Relaxed structures: P63/mmc MgMoN2(10-12) on Fm-3m PbS(100)

2 cells of MgMoN2(10-12) on 4 of PbS(100), with [1-210] along [001]; the film is strained by +2.3% and +2.1% in the plane and −1.0% along its normal. The learned potential PET-MAD placed the film on the substrate, for up to three pairs of terminations. DFT then relaxed up to 6 Å on each side of the interface, with the rest of the substrate held and the rest of the film rigid, and the same atoms of each slab alone.

The interface (40 Mg, 40 Mo, 80 N, 32 Pb and 32 S atoms), relaxed in r2SCAN+rVV10:
224
Lattice="4.2033 4.2033 0 -8.4066 8.4066 0 0 0 60.48" pbc="T T F"
S 0.006 0.008 7.628
Pb -2.097 2.104 7.581
S -4.197 4.211 7.628
S 0.006 4.211 7.628
Pb -6.301 6.307 7.581
Pb -2.097 6.307 7.581
S -4.197 8.414 7.628
Pb -6.3 10.511 7.581
S -2.096 2.099 10.358
Pb -4.201 4.201 10.402
Pb 0.003 4.201 10.402
S -6.3 6.302 10.358
S -2.096 6.302 10.358
Pb -8.404 8.404 10.402
Pb -4.201 8.404 10.402
S -6.3 10.505 10.358
S 0 0 13.511
Pb -2.102 2.102 13.511
Pb 2.102 2.102 13.511
S -4.203 4.203 13.511
S 0 4.203 13.511
Pb -6.305 6.305 13.511
Pb -2.102 6.305 13.511
S -4.203 8.407 13.511
Pb 0 0 16.484
S -2.102 2.102 16.484
S 2.102 2.102 16.484
Pb -4.203 4.203 16.484
Pb 0 4.203 16.484
S -6.305 6.305 16.484
S -2.102 6.305 16.484
Pb -4.203 8.407 16.484
S 0 0 19.456
Pb -2.102 2.102 19.456
Pb 2.102 2.102 19.456
S -4.203 4.203 19.456
S 0 4.203 19.456
Pb -6.305 6.305 19.456
Pb -2.102 6.305 19.456
S -4.203 8.407 19.456
Pb 0 0 22.428
S -2.102 2.102 22.428
S 2.102 2.102 22.428
Pb -4.203 4.203 22.428
Pb 0 4.203 22.428
S -6.305 6.305 22.428
S -2.102 6.305 22.428
Pb -4.203 8.407 22.428
S -0.02 4.175 25.226
Pb 2.051 2.194 25.286
S -4.215 4.253 25.318
Pb -2.06 6.236 25.296
S -4.255 12.517 25.291
Pb -2.119 10.506 25.448
Pb -1.894 2.066 25.524
S -4.221 8.37 25.519
S -0.999 2.213 28.152
Pb 0.019 8.342 28.223
Pb -4.151 8.418 28.27
Pb 0.102 4.752 28.489
S -2.075 10.127 28.478
S -2.46 6.271 28.568
Pb -7.647 8.869 29.089
S 2.3 3.173 30.127
N 0.964 6.466 30.282
N -0.965 4.344 30.423
Mg -1.275 2.479 31.191
Mo -2.138 5.601 31.212
N -4.211 5.547 31.316
Mo -0.014 7.583 31.294
Mg -2.231 9.851 31.257
N -2.151 7.669 31.365
Mg 0.808 4.638 31.49
Mg -4.339 7.747 31.508
N -6.531 7.836 31.658
N -4.409 9.9 31.691
Mo -6.526 9.896 31.901
Mo -4.405 12.026 31.89
N -2.659 3.955 32.518
N -0.579 6.035 32.556
N 0.471 2.887 32.749
N 2.588 5.038 32.724
Mo -3.999 5.3 33.427
Mo -1.903 7.409 33.442
N -4.034 7.424 33.594
N -1.907 9.525 33.583
Mg -0.964 4.314 33.746
Mg -6.194 7.469 33.735
Mg -4.066 9.589 33.73
Mg 1.17 6.446 33.754
N -6.301 9.705 33.922
N -4.208 11.8 33.919
Mo -0.042 1.333 34.078
Mo 2.061 3.436 34.087
N -2.384 5.776 34.725
N -0.276 7.884 34.724
N -1.388 2.679 35.05
N 0.713 4.782 35.046
Mo -3.728 7.123 35.639
Mo -1.622 9.226 35.638
N -5.867 7.16 35.818
N -3.763 9.262 35.817
Mg -2.804 4.094 35.99
Mg -0.702 6.195 35.99
Mg -5.954 9.348 35.989
Mg -3.852 11.45 35.989
N 0.259 1.04 36.173
N 2.361 3.141 36.173
Mo 0.218 3.178 36.365
Mo 2.32 5.279 36.365
N -4.208 5.504 36.928
N -2.107 7.605 36.928
N -1.135 4.524 37.301
N 0.966 6.626 37.301
Mo -5.56 6.852 37.865
Mo -3.458 8.954 37.865
N -5.599 8.992 38.055
N -3.498 11.094 38.055
Mg 0.617 0.676 38.237
Mg 2.719 2.777 38.237
Mg -2.538 5.929 38.238
Mg -0.436 8.031 38.238
N 0.525 2.875 38.421
N 2.626 4.977 38.421
Mo -1.618 2.912 38.612
Mo 0.484 5.013 38.612
N -3.942 7.339 39.175
N -1.841 9.441 39.175
N -2.971 4.258 39.549
N -0.87 6.36 39.549
Mo -5.294 8.688 40.113
Mo -3.192 10.79 40.113
N -7.435 8.726 40.303
N -5.333 10.828 40.303
Mg 0.883 2.511 40.484
Mg 2.984 4.613 40.484
Mg -4.374 5.664 40.485
Mg -2.272 7.765 40.485
N -1.311 2.61 40.669
N 0.791 4.711 40.669
Mo -1.352 4.748 40.86
Mo 0.75 6.849 40.86
N -5.778 7.074 41.423
N -3.677 9.175 41.423
N -2.705 6.094 41.796
N -0.604 8.196 41.796
Mo -7.13 8.422 42.361
Mo -5.028 10.524 42.361
N 1.237 2.155 42.55
N 3.339 4.257 42.55
Mg -0.953 2.246 42.732
Mg 1.149 4.347 42.732
Mg -4.108 7.499 42.733
Mg -2.006 9.601 42.733
N -1.045 4.445 42.917
N 1.056 6.547 42.917
Mo -3.188 4.482 43.108
Mo -1.086 6.583 43.108
N -5.512 8.909 43.671
N -3.411 11.011 43.671
N -4.541 5.828 44.044
N -2.44 7.93 44.044
Mo 1.543 1.851 44.609
Mo 3.644 3.953 44.609
N -0.599 1.89 44.798
N 1.503 3.991 44.798
Mg -0.687 4.082 44.98
Mg 1.414 6.183 44.98
Mg -5.944 7.234 44.981
Mg -3.842 9.335 44.981
N -2.881 4.179 45.165
N -0.779 6.281 45.165
Mo -2.922 6.318 45.356
Mo -0.82 8.419 45.356
N -7.348 8.643 45.919
N -5.247 10.745 45.919
N -4.275 7.664 46.292
N -2.174 9.766 46.292
Mo -0.293 1.586 46.856
Mo 1.808 3.687 46.856
N -0.333 3.725 47.046
N 1.769 5.827 47.046
Mg -2.523 3.816 47.228
Mg -0.421 5.917 47.228
Mg -5.678 9.069 47.229
Mg -3.576 11.171 47.229
N -2.615 6.015 47.413
N -0.514 8.117 47.413
Mo -4.757 6.049 47.59
Mo -2.655 8.151 47.59
N 1.318 2.076 48.16
N 3.42 4.178 48.16
N -6.1 7.392 48.482
N -3.999 9.494 48.482
Mo -0.025 3.415 49.129
Mo 2.076 5.517 49.129
N -2.184 3.478 49.275
N -0.082 5.579 49.275
Mg -2.307 5.708 49.476
Mg -0.205 7.81 49.476
Mg -7.553 8.847 49.451
Mg -5.452 10.949 49.451
N -4.451 5.748 49.638
N -2.349 7.85 49.638
Mo -4.475 7.872 49.761
Mo -2.373 9.974 49.761
N -0.565 1.856 50.534
N 1.536 3.958 50.534
N -5.843 9.237 50.623
N -3.742 11.339 50.623
Mo -1.994 3.29 51.197
Mo 0.107 5.391 51.197
N -1.944 5.341 51.597
N 0.158 7.442 51.597
Mg -4.168 5.467 51.792
Mg -2.066 7.568 51.792
Mg 1.2 2.196 51.883
Mg 3.301 4.298 51.883
Mo -6.398 7.692 51.943
Mo -4.296 9.794 51.943
N -4.258 7.657 51.965
N -2.156 9.759 51.965
N -7.444 8.737 52.906
N -5.342 10.838 52.906

The strained slab of P63/mmc MgMoN2(10-12) alone (40 Mg, 40 Mo and 80 N atoms), relaxed in r2SCAN+rVV10:
160
Lattice="4.2033 4.2033 0 -8.4066 8.4066 0 0 0 35.84" pbc="T T F"
N -1.011 4.395 6.62
N 1.091 6.497 6.62
Mg -1.211 2.494 7.592
Mg 0.891 4.596 7.592
Mo -2.059 5.444 7.578
N -4.196 5.48 7.576
Mo 0.043 7.545 7.578
N -2.095 7.581 7.576
Mg -4.29 7.675 7.718
Mg -2.188 9.777 7.718
N -6.532 7.816 7.923
N -4.43 9.918 7.923
Mo -6.486 9.871 8.295
Mo -4.384 11.973 8.295
N -2.621 3.904 8.879
N -0.52 6.006 8.879
N 0.493 2.893 9.016
N 2.594 4.995 9.016
Mo -3.991 5.274 9.742
Mo -1.889 7.375 9.742
N -4.013 7.397 9.877
N -1.911 9.499 9.877
Mg -6.161 7.444 10.037
Mg -4.059 9.546 10.037
Mg -0.904 4.288 10.054
Mg 1.198 6.39 10.054
N -6.284 9.67 10.244
N -4.182 11.771 10.244
Mo -0.033 1.318 10.399
Mo 2.068 3.419 10.399
N -2.377 5.761 11.034
N -0.275 7.862 11.034
N -1.377 2.661 11.364
N 0.724 4.763 11.364
Mo -3.716 7.101 11.942
Mo -1.614 9.202 11.942
N -5.853 7.136 12.124
N -3.752 9.238 12.124
Mg -2.792 4.071 12.3
Mg -0.69 6.173 12.3
Mg -5.942 9.325 12.299
Mg -3.84 11.427 12.299
N 0.271 1.017 12.484
N 2.373 3.118 12.484
Mo 0.231 3.155 12.675
Mo 2.332 5.256 12.675
N -4.196 5.481 13.238
N -2.094 7.582 13.238
N -1.123 4.502 13.611
N 0.979 6.603 13.611
Mo -5.547 6.83 14.176
Mo -3.446 8.931 14.176
N -5.587 8.97 14.365
N -3.485 11.071 14.365
Mg 0.629 0.653 14.547
Mg 2.731 2.755 14.547
Mg -2.526 5.907 14.548
Mg -0.424 8.008 14.548
N 0.537 2.853 14.732
N 2.639 4.954 14.732
Mo -1.605 2.889 14.923
Mo 0.496 4.991 14.923
N -3.93 7.317 15.486
N -1.829 9.418 15.486
N -2.959 4.236 15.859
N -0.857 6.337 15.859
Mo -5.282 8.665 16.424
Mo -3.18 10.767 16.424
N -7.423 8.704 16.613
N -5.321 10.805 16.613
Mg 0.895 2.489 16.795
Mg 2.997 4.59 16.795
Mg -4.361 5.641 16.796
Mg -2.26 7.743 16.796
N -1.299 2.587 16.98
N 0.803 4.688 16.98
Mo -1.339 4.725 17.171
Mo 0.762 6.827 17.171
N -5.766 7.051 17.734
N -3.664 9.152 17.734
N -2.693 6.072 18.107
N -0.591 8.173 18.107
Mo -7.117 8.399 18.671
Mo -5.016 10.501 18.671
N 1.25 2.133 18.861
N 3.351 4.234 18.861
Mg -0.941 2.223 19.043
Mg 1.161 4.325 19.043
Mg -4.096 7.477 19.044
Mg -1.994 9.578 19.044
N -1.033 4.423 19.228
N 1.069 6.524 19.228
Mo -3.175 4.459 19.419
Mo -1.074 6.561 19.419
N -5.5 8.887 19.982
N -3.399 10.988 19.982
N -4.529 5.806 20.355
N -2.427 7.907 20.355
Mo 1.555 1.829 20.919
Mo 3.657 3.93 20.919
N -0.586 1.867 21.109
N 1.515 3.969 21.109
Mg -0.675 4.059 21.291
Mg 1.427 6.16 21.291
Mg -5.931 7.211 21.292
Mg -3.83 9.313 21.292
N -2.869 4.157 21.475
N -0.767 6.258 21.475
Mo -2.909 6.295 21.667
Mo -0.808 8.396 21.667
N -7.336 8.621 22.23
N -5.234 10.722 22.23
N -4.263 7.641 22.603
N -2.161 9.743 22.603
Mo -0.281 1.563 23.167
Mo 1.821 3.664 23.167
N -0.32 3.703 23.357
N 1.781 5.804 23.357
Mg -2.511 3.793 23.539
Mg -0.409 5.895 23.539
Mg -5.666 9.047 23.54
Mg -3.564 11.148 23.54
N -2.603 5.993 23.723
N -0.501 8.094 23.723
Mo -4.745 6.027 23.901
Mo -2.643 8.128 23.901
N 1.331 2.053 24.471
N 3.432 4.155 24.471
N -6.088 7.37 24.792
N -3.986 9.471 24.792
Mo -0.013 3.392 25.44
Mo 2.089 5.494 25.44
N -2.171 3.455 25.586
N -0.07 5.557 25.586
Mg -2.294 5.685 25.787
Mg -0.193 7.787 25.787
Mg -7.541 8.825 25.762
Mg -5.44 10.926 25.762
N -4.439 5.725 25.949
N -2.337 7.827 25.949
Mo -4.463 7.85 26.072
Mo -2.361 9.951 26.072
N -0.553 1.834 26.845
N 1.549 3.935 26.845
N -5.831 9.214 26.934
N -3.729 11.316 26.934
Mo -1.982 3.267 27.508
Mo 0.12 5.369 27.508
N -1.932 5.318 27.908
N 0.17 7.42 27.908
Mg -4.155 5.444 28.103
Mg -2.054 7.545 28.103
Mg 1.212 2.174 28.194
Mg 3.314 4.275 28.194
N -4.246 7.635 28.276
Mo -6.386 7.67 28.253
N -2.144 9.736 28.276
Mo -4.284 9.771 28.253
N -7.432 8.714 29.217
N -5.33 10.816 29.217
